Relaxed point defects in In4As3P (Pmm2)

Each is one defect in a periodic cell, named by the atoms that it adds and removes. Nearby atoms may have rearranged, and its site needn't be the most stable one. Unless it was free, the lattice is the bulk crystal's, which may come from another functional.

Ti in place of one In atom (As18In23P6Ti, charge -2, atomic moments summing to 2.1 μB), loosely relaxed in HSE06:
48
Lattice="0 8.5309 -6.0316 0 8.5309 6.0316 12.7926 0 0" pbc="T T T"
As 2.136 8.536 -4.519
As 6.391 8.542 -4.511
As 10.674 8.558 -4.511
In 2.122 10.751 -3.074
In 2.088 6.366 -3.016
In 6.383 6.351 -3.031
In 10.702 6.368 -3.037
In 6.377 10.725 -3.019
In 10.646 10.753 -3.043
As 0.003 2.25 -1.455
As 4.25 2.169 -1.525
As 8.54 2.186 -1.498
As 4.253 6.344 -1.499
As 12.783 6.291 -1.456
As 8.534 6.367 -1.525
As 4.24 10.69 -1.496
As 8.516 10.695 -1.481
As 12.789 10.694 -1.513
As -0.001 14.909 -1.504
As 4.273 14.899 -1.482
As 8.543 14.908 -1.496
In 12.782 8.5 -0.06
In 8.539 0.014 -0.008
In 4.242 8.516 -0.014
In 8.527 8.513 -0.017
In 4.232 4.238 0.119
In 8.555 4.295 0.115
Ti 12.788 4.268 0.124
In 4.25 12.787 0.092
In 8.533 12.81 0.087
In 12.785 12.799 0.066
P 2.075 4.276 1.476
P 6.396 4.265 1.514
P 10.708 4.256 1.478
As 2.114 8.508 1.516
As 6.389 8.522 1.515
As 10.657 8.523 1.512
P 2.119 12.809 1.522
P 6.396 12.791 1.518
P 10.661 12.788 1.523
In 2.141 6.31 2.991
In 6.408 6.337 3.008
In 10.665 6.308 2.965
In 2.083 10.695 2.994
In 6.406 10.703 3.008
In 10.702 10.695 3.014
In 0.007 8.572 5.98
In 4.261 8.552 6.012
